Trigonal BaBi2S6 from first principles

BaBi2S6 was built from BaBi2O6 (P-31m; itself a constructed crystal) by replacing O by S.

We optimised the atoms and lattice with plane-wave HSE06 in our DFT code, keeping the symmetry. We then ran G0W0@HSE06 (VASP) on the result.

Computing times, on virtual CPUs of a shared AMD EPYC server
Method | k-points | One run
HSE06 (our DFT code) | 6×6×5 | 76 s on 6 CPUs
HSE06 (VASP) | 3×3×3 | not given
r2SCAN (our DFT code) | 6×6×5 | 52 s on 1 CPU
r2SCAN+D3(BJ) (VASP) | 6×6×5 | not given
TASK (VASP) | 6×6×5 | not given
HISS (our DFT code) | 3×3×3 | 52 s on 1 CPU
G0W0@HSE06 (VASP) | 3×3×2 | not given
evGW@r2SCAN (VASP) | 3×3×2 | not given
One run is the wall time to compute the 9-atom cell from scratch, at fixed geometry with those k-points, plus any analysis of its bands, orbitals and charges, which differs between methods. Semilocal runs correct the energies, forces and stresses of HSE06 (VASP) for a coarse k-mesh, and a single run's time leaves them out.

The G0W0@HSE06 gap is rough, as its basis and k-mesh aren't fully converged. Spin-orbit coupling is left out of the properties listed below, though the crystal holds Bi. The formation energy's elemental references include the S8 molecule.

The crystal is trigonal (P-31m). Its primitive cell in extended XYZ format, in Å:
9
Lattice="6.6931 0 0 -3.3466 5.7964 0 0 0 6.9407" pbc="T T T"
S 2.556 0 1.922
S 4.137 0 5.019
S -1.278 2.214 1.922
S -2.069 3.583 5.019
S 2.069 3.583 1.922
S 1.278 2.214 5.019
Ba 0 0 0
Bi 0 3.864 3.47
Bi 3.347 1.932 3.47

Band gap (eV): HSE06 gives 0.94, G0W0@HSE06 gives 1.33
Formation energy (eV/atom): HSE06 gives −0.325
Volume per atom (Å³): HSE06 gives 29.92

In HSE06 the gap is indirect; the conduction edge is mainly S p and Bi s. evGW@r2SCAN tends to overestimate gaps. The self-consistent evGW@r2SCAN in the program VASP gives a band gap of 1.29 eV. LDA in the program VASP disagrees on the band gap, giving 0.00 eV. PBEsol in our DFT code disagrees on the band gap, giving 0.00 eV. Local-orbital PBEsol+D3(BJ) in the program SIESTA has no result, as its relaxation didn't settle in 14 steps. The machine-learned potential SevenNet-0 has no result, as it relaxes the crystal to another structure.

At 0 K, PBEsol in our DFT code finds no imaginary vibration at the zone centre.